Relaxed structures from a DFT study of an O vacancy near the interface of amorphous HfO2 on amorphous InGaZnO4

They can include metastable forms and reference structures, such as a clean host or a free molecule. Learned potentials proposed many of the starting structures, and made any amorphous part.

A reaction's end (Ga20HHf40In20O159Zn20, charge +1), relaxed in HSE06:
260
Lattice="11 0 0 0 11 0 0 0 26.3517" pbc="T T T"
O 7.845 1.034 0.044
O 6.038 8.399 0.083
O 4.53 5.556 0.32
In 1.763 9.347 0.262
O 5.187 0.084 0.436
O 3.419 8.198 0.704
In 9.43 2.219 0.835
Ga 0.927 4.408 0.753
O 10.452 5.647 0.933
Zn 5.251 2.021 0.976
O 0.295 8.006 1.21
Zn 7.026 7.503 1.525
O 7.631 9.763 1.512
O 7.199 5.418 1.691
In 1.896 1.128 1.805
In 4.866 9.54 1.758
In 9.694 9.585 1.872
O 0.735 10.367 1.863
O 1.927 5.556 1.98
In 3.815 6.449 1.976
Zn 7.259 0.572 2.074
O 0.978 3.016 2.098
O 3.692 2.191 2.199
Ga 9.02 5.512 2.225
O 6.647 2.425 2.31
O 8.802 7.443 2.299
O 9.284 3.671 2.605
Ga 0.667 6.819 2.569
O 3.198 10.5 2.641
O 9.225 0.936 2.656
O 5.34 7.7 2.706
Zn 6.227 4.18 2.931
Zn 2.938 3.756 2.989
O 5.831 10.812 3.379
O 4.553 4.963 3.498
O 1.681 7.934 3.65
Ga 1.675 9.857 3.556
Zn 4.224 0.912 3.678
O 10.453 5.928 3.669
Zn 8.185 2.436 3.797
In 0.097 3.87 3.849
O 10.083 9.363 3.948
O 1.179 0.689 4.106
O 7.685 5.891 4.507
In 9.047 7.603 4.519
In 10.155 0.379 4.628
O 1.993 4.193 4.619
In 5.823 6.998 4.594
Ga 6.783 10.307 4.848
O 6.79 3.216 4.992
O 7.156 8.554 4.987
O 10.165 2.64 5.204
O 3.853 6.932 5.246
O 8.127 0.582 5.267
O 3.729 1.771 5.34
O 2.505 9.709 5.279
Ga 2.376 7.903 5.444
In 3.67 4.865 5.611
Ga 7.279 4.728 5.891
Zn 5.436 2.076 6.043
In 2.065 0.627 6.113
O 5.675 5.545 6.322
O 5.886 10.974 6.324
O 9.678 7.498 6.521
O 0.006 10.668 6.5
Zn 0.112 8.76 6.934
Ga 10.574 3.035 6.965
O 1.531 7.374 6.969
H 4.872 8.464 7.042
Ga 7.707 0.888 7.105
O 8.293 4.811 7.419
O 10.995 4.756 7.424
Ga 4.829 10.011 7.506
O 0.96 1.904 7.584
O 3.224 4.539 7.585
Ga 9.665 6.065 7.62
O 6.451 2.17 7.685
Zn 5.524 6.928 7.692
O 9.162 2.108 7.774
O 3.148 10.721 7.76
Zn 1.674 5.652 7.975
O 8.468 10.515 8.06
In 10.382 0.367 8.44
O 7.151 7.249 8.681
In 7.744 3.405 8.942
O 0.56 9.467 8.859
O 5.745 10.383 9.039
Zn 1.977 2.272 9.153
O 4.472 6.446 9.229
Ga 4.131 4.543 9.276
O 10.209 6.65 9.343
In 7.526 9.157 9.274
Ga 2.335 10 9.27
Zn 5.437 1.357 9.431
O 3.882 2.681 9.527
O 6.05 4.464 9.998
O 3.588 8.891 10.001
O 2.348 5.42 10.074
Ga 10.851 8.302 10.132
O 2.06 0.47 10.269
O 7.111 1.929 10.295
O 10.042 0.875 10.394
In 6.287 6.575 10.542
O 8.959 3.936 10.611
Ga 3.124 7.129 10.559
O 9.226 8.993 10.619
Ga 9.569 5.663 10.791
O 1.305 2.767 10.927
O 1.363 7.888 11.094
O 6.438 8.743 11.082
Ga 4.882 9.818 11.098
O 4.949 0.647 11.265
In 8.284 0.665 11.383
Zn 0.589 0.595 11.569
In 3.319 1.845 11.552
Ga 1.659 4.42 11.607
O 8.127 6.416 11.618
Zn 6.735 3.347 11.702
O 10.955 5.201 11.901
O 4.508 6.711 11.855
O 3.446 3.927 12.109
In 9.832 3.235 12.481
In 8.553 8.437 12.561
O 0.234 9.928 12.566
O 4.21 9.401 12.783
O 7.906 2.167 12.894
Ga 4.422 5.211 12.887
Ga 1.021 8.317 12.978
O 8.032 10.498 13.02
O 10.747 1.556 13.19
O 6.147 4.521 13.152
O 2.604 1.018 13.307
O 1.983 6.69 13.449
O 10.358 7.47 13.354
Zn 5.511 8.27 13.502
O 1.136 3.908 13.582
Zn 7.728 5.788 13.718
O 7.204 7.626 13.847
O 9.364 4.603 13.995
Zn 10.263 10.715 13.971
Hf 0.206 5.718 14.127
Zn 3.249 10.327 14.134
Hf 1.407 2.121 14.464
Hf 7.406 0.969 14.635
O 4.234 5.512 14.711
O 1.827 8.854 14.735
O 5.642 2.259 15.08
Hf 2.972 7.139 15.26
O 4.7 8.206 15.328
Hf 5.653 4.238 15.397
O 8.948 10.885 15.394
O 0.645 0.311 15.514
O 8.423 2.355 15.726
O 7.329 5.196 15.682
O 6.071 10.83 15.721
O 2.859 2.612 15.838
O 1.635 5.665 15.82
O 0.08 2.785 15.936
O 10.191 6.009 15.911
O 3.326 10.739 16.043
Hf 9.177 4.267 16.197
Hf 4.51 1.255 16.522
Hf 9.987 1.155 16.578
Hf 1.311 9.738 16.712
Hf 5.836 9.033 16.773
O 7.519 8.059 16.941
O 2.397 7.859 17.13
O 10.805 8.261 17.135
O 5.375 4.285 17.331
Hf 0.595 6.407 17.435
Hf 1.761 3.35 17.475
O 10.884 4.34 17.645
O 10.477 10.607 17.83
O 5.097 7.411 17.91
O 5.846 1.466 18.033
O 8.313 4.623 17.968
Hf 6.763 6.115 18.141
Hf 9.051 8.762 18.143
O 3.469 2.273 18.248
O 9.344 1.989 18.311
O 2.259 10.264 18.349
O 2.108 5.144 18.539
O 5.105 9.924 18.513
O 7.972 10.413 18.578
O 1.032 1.989 18.671
Hf 3.549 8.502 19.002
Hf 5.224 3.212 19.128
O 8.142 7.182 19.191
Hf 9.842 3.791 19.307
O 10.61 6.12 19.323
Hf 9.674 0.433 19.648
Hf 6.319 0.256 19.74
Hf 2.549 0.846 19.672
O 5.854 5.293 19.687
O 1.683 7.769 19.692
O 9.998 8.925 19.984
O 6.839 2.498 20.157
O 4.552 1.272 20.363
Hf 1.407 5.765 20.364
O 0.516 0.175 20.619
O 8.66 4.786 20.553
O 2.987 9.921 20.614
O 0.441 4.035 20.729
O 4.28 7.607 20.65
O 9.691 2.218 20.778
O 4.168 3.835 20.753
O 8.119 0.177 20.932
Hf 9.29 6.705 20.896
Hf 0.814 9.12 21.04
O 2.271 1.999 21.382
O 5.996 9.932 21.446
Hf 4.714 5.717 21.552
Hf 7.545 3.539 21.721
O 0.196 7.026 21.751
O 7.937 7.844 21.846
Hf 0.385 2.251 21.873
O 2.577 5.929 21.976
Hf 4.191 9.23 22.226
Hf 4.135 2.329 22.272
O 6.556 5.226 22.258
Hf 7.918 9.787 22.393
O 2.093 8.682 22.616
O 10.093 9.559 22.596
O 4.016 0.232 22.833
O 6.168 2.412 22.853
O 9.021 5.671 22.871
O 4.188 4.282 23.149
O 5.091 7.405 23.074
O 8.682 2.955 23.295
Hf 1.565 6.945 23.433
O 0.605 0.837 23.467
O 0.384 3.408 23.54
Hf 7.342 6.726 23.542
O 8.527 0.109 24.028
O 7.3 8.749 24.12
O 3.272 2.163 24.293
Hf 9.698 4.461 24.388
Hf 10.416 10.429 24.385
O 6.127 0.289 24.53
O 3.98 9.269 24.515
Hf 7.287 2 24.566
O 0.151 6.038 24.637
O 2.999 6.306 24.696
Hf 4.134 0.249 24.841
O 5.995 5.869 24.823
O 0.646 8.657 24.94
Hf 1.174 2.106 25.001
Hf 3.988 4.269 25.094
Hf 4.637 7.4 25.196
O 8.587 6.344 25.271
O 5.586 3.026 25.672
O 8.255 3.586 25.672
Hf 7.285 10.027 25.767
O 10.777 0.868 25.934
Hf 10.228 7.294 25.918
O 9.337 9.257 25.942
O 10.769 3.388 25.994
O 2.264 3.703 26.019
O 2.373 0.399 26.094
Zn 6.802 4.807 26.246

A reaction's end (Ga20HHf40In20O159Zn20, charge +1), relaxed in HSE06:
260
Lattice="11 0 0 0 11 0 0 0 26.3517" pbc="T T T"
O 7.858 1.027 0.05
O 6.054 8.362 0.101
O 4.547 5.564 0.336
In 1.799 9.315 0.266
O 5.222 0.054 0.431
In 9.465 2.203 0.828
Ga 0.97 4.409 0.752
O 3.441 8.155 0.765
O 10.485 5.63 0.91
Zn 5.288 1.995 0.989
O 0.316 7.996 1.2
Zn 7.048 7.468 1.541
O 7.624 9.749 1.518
O 7.207 5.372 1.716
In 4.899 9.504 1.749
In 1.903 1.109 1.757
In 9.703 9.624 1.855
O 0.753 10.352 1.864
O 1.949 5.572 2
Zn 7.307 0.567 2.074
O 1 3.002 2.082
Ga 9.046 5.466 2.146
In 3.884 6.396 2.054
O 3.699 2.145 2.168
O 8.838 7.396 2.257
O 6.644 2.37 2.388
O 9.273 0.911 2.625
O 9.29 3.646 2.602
Ga 0.69 6.822 2.563
O 3.223 10.477 2.606
O 5.425 7.705 2.778
Zn 2.953 3.681 3.015
Zn 6.251 4.15 2.996
O 5.835 10.766 3.382
O 4.537 4.863 3.48
O 10.46 5.889 3.645
Ga 1.723 9.88 3.558
Zn 4.224 0.892 3.661
In 0.105 3.832 3.832
O 1.428 8.017 3.769
Zn 8.192 2.463 3.868
O 9.87 9.402 3.945
O 1.194 0.669 4.115
In 9.186 7.506 4.446
In 10.164 0.381 4.626
O 1.977 4.125 4.624
O 7.612 6.065 4.621
In 5.738 7.115 4.733
O 3.681 6.875 4.915
Ga 6.772 10.495 4.876
O 6.758 3.34 5.005
O 10.151 2.634 5.195
O 7.224 8.701 5.204
O 2.627 9.721 5.248
O 8.125 0.719 5.26
O 3.736 1.776 5.306
Ga 2.353 7.938 5.465
In 3.628 4.878 5.595
Ga 7.17 4.848 5.961
In 2.105 0.608 6.127
Zn 5.395 2.12 6.082
H 7.492 8.615 6.133
O 5.902 0.025 6.385
O 5.558 5.684 6.364
O 9.628 7.527 6.512
O 0.024 10.651 6.479
Ga 10.563 3.048 6.958
O 1.529 7.388 6.987
Zn 0.095 8.757 6.963
Ga 7.677 0.943 7.141
O 10.96 4.78 7.402
O 8.246 4.856 7.442
Ga 4.85 9.795 7.47
O 0.944 1.907 7.572
O 3.183 4.541 7.566
Ga 9.628 6.089 7.629
O 6.436 2.248 7.686
Zn 5.328 7.329 7.683
O 3.192 10.704 7.741
O 9.151 2.131 7.784
Zn 1.642 5.656 8.007
O 8.463 10.51 7.99
In 10.378 0.376 8.42
O 7.107 7.32 8.624
O 0.558 9.487 8.857
In 7.729 3.441 8.961
O 5.72 10.408 9.042
Zn 1.97 2.294 9.139
Ga 4.135 4.574 9.232
O 4.448 6.48 9.207
Ga 2.354 10.027 9.242
O 10.2 6.675 9.336
In 7.498 9.208 9.285
Zn 5.405 1.353 9.408
O 3.873 2.712 9.51
O 6.032 4.486 9.997
O 3.566 8.914 10.033
O 2.329 5.436 10.058
Ga 10.844 8.334 10.138
O 2.051 0.494 10.245
O 7.093 1.94 10.284
O 10.027 0.872 10.375
In 6.277 6.599 10.474
O 8.97 3.952 10.606
Ga 3.116 7.144 10.554
O 9.212 9.018 10.612
Ga 9.563 5.685 10.789
O 1.288 2.787 10.915
O 1.343 7.885 11.095
O 6.431 8.758 11.096
Ga 4.879 9.851 11.09
O 4.94 0.683 11.275
In 8.274 0.684 11.378
In 3.303 1.869 11.541
Zn 0.58 0.606 11.551
Ga 1.645 4.439 11.594
O 8.107 6.432 11.592
Zn 6.699 3.339 11.703
O 4.508 6.722 11.844
O 10.948 5.224 11.901
O 3.42 3.945 12.117
In 9.825 3.25 12.479
In 8.523 8.443 12.545
O 0.236 9.941 12.555
O 4.213 9.427 12.78
O 7.893 2.179 12.89
Ga 4.418 5.225 12.876
Ga 1.008 8.326 12.973
O 8.033 10.512 13.016
O 10.732 1.561 13.179
O 6.133 4.517 13.154
O 2.587 1.032 13.297
O 1.972 6.7 13.447
O 10.341 7.485 13.353
Zn 5.496 8.264 13.475
O 1.106 3.914 13.584
Zn 7.712 5.793 13.709
O 7.192 7.627 13.848
O 9.347 4.617 13.991
Zn 10.243 10.72 13.953
Hf 0.194 5.732 14.123
Zn 3.24 10.344 14.123
Hf 1.391 2.126 14.459
Hf 7.396 0.973 14.63
O 4.226 5.519 14.704
O 1.82 8.862 14.734
O 5.632 2.261 15.08
Hf 2.967 7.146 15.253
O 4.697 8.208 15.32
Hf 5.64 4.242 15.393
O 8.936 10.885 15.39
O 0.633 0.314 15.51
O 8.414 2.356 15.723
O 7.317 5.199 15.688
O 6.066 10.834 15.725
O 2.846 2.61 15.839
O 1.629 5.674 15.814
O 0.066 2.783 15.938
O 10.184 6.011 15.914
O 3.317 10.744 16.037
Hf 9.17 4.269 16.193
Hf 4.507 1.255 16.522
Hf 9.976 1.15 16.574
Hf 1.312 9.743 16.706
Hf 5.835 9.029 16.761
O 7.521 8.06 16.943
O 2.399 7.863 17.13
O 10.806 8.262 17.137
O 5.367 4.279 17.33
Hf 0.594 6.408 17.431
Hf 1.757 3.345 17.478
O 10.884 4.341 17.644
O 10.477 10.607 17.831
O 5.098 7.409 17.906
O 5.846 1.462 18.036
O 8.313 4.621 17.969
Hf 6.763 6.114 18.136
Hf 9.053 8.76 18.145
O 9.343 1.989 18.312
O 3.469 2.268 18.251
O 2.263 10.263 18.349
O 2.11 5.141 18.537
O 5.11 9.919 18.51
O 7.979 10.413 18.584
O 1.033 1.99 18.685
Hf 3.552 8.5 18.998
Hf 5.228 3.207 19.126
O 8.143 7.179 19.192
Hf 9.843 3.791 19.304
O 10.614 6.118 19.326
Hf 9.677 0.434 19.648
Hf 6.322 0.249 19.739
Hf 2.553 0.84 19.674
O 5.854 5.291 19.685
O 1.689 7.765 19.694
O 10.002 8.912 19.989
O 6.843 2.494 20.161
O 4.557 1.263 20.367
Hf 1.41 5.761 20.361
O 0.517 0.171 20.621
O 8.666 4.786 20.558
O 2.992 9.913 20.616
O 0.446 4.032 20.728
O 4.288 7.603 20.653
O 9.69 2.219 20.78
O 4.178 3.826 20.758
O 8.124 0.171 20.938
Hf 9.294 6.706 20.897
Hf 0.82 9.115 21.042
O 2.28 1.991 21.39
O 6.002 9.924 21.449
Hf 4.722 5.71 21.55
Hf 7.556 3.533 21.723
O 0.203 7.021 21.753
Hf 0.391 2.251 21.866
O 7.941 7.84 21.856
O 2.584 5.92 21.974
Hf 4.199 9.213 22.225
Hf 4.146 2.318 22.274
O 6.564 5.22 22.257
Hf 7.922 9.784 22.4
O 2.103 8.674 22.619
O 10.1 9.553 22.605
O 4.023 0.212 22.839
O 6.18 2.406 22.862
O 9.024 5.669 22.88
O 5.098 7.395 23.087
O 4.197 4.272 23.153
O 8.695 2.954 23.3
Hf 1.577 6.935 23.431
O 0.61 0.838 23.465
O 0.399 3.409 23.536
Hf 7.344 6.717 23.549
O 8.54 0.109 24.034
O 7.307 8.742 24.132
O 3.292 2.153 24.299
Hf 9.711 4.461 24.395
Hf 10.431 10.427 24.387
O 6.142 0.282 24.526
Hf 7.309 1.989 24.567
O 0.154 6.044 24.631
O 3.979 9.249 24.551
O 3.005 6.291 24.704
Hf 4.147 0.233 24.843
O 5.997 5.839 24.826
O 0.657 8.658 24.944
Hf 1.192 2.111 24.988
Hf 4.018 4.262 25.098
Hf 4.641 7.375 25.22
O 8.592 6.339 25.286
O 5.609 3.015 25.693
O 8.277 3.577 25.684
Hf 7.283 10.02 25.774
O 10.803 0.87 25.939
Hf 10.237 7.3 25.917
O 10.799 3.388 25.989
O 2.294 3.696 26.02
O 9.347 9.266 25.952
O 2.387 0.372 26.082
Zn 6.803 4.783 26.259
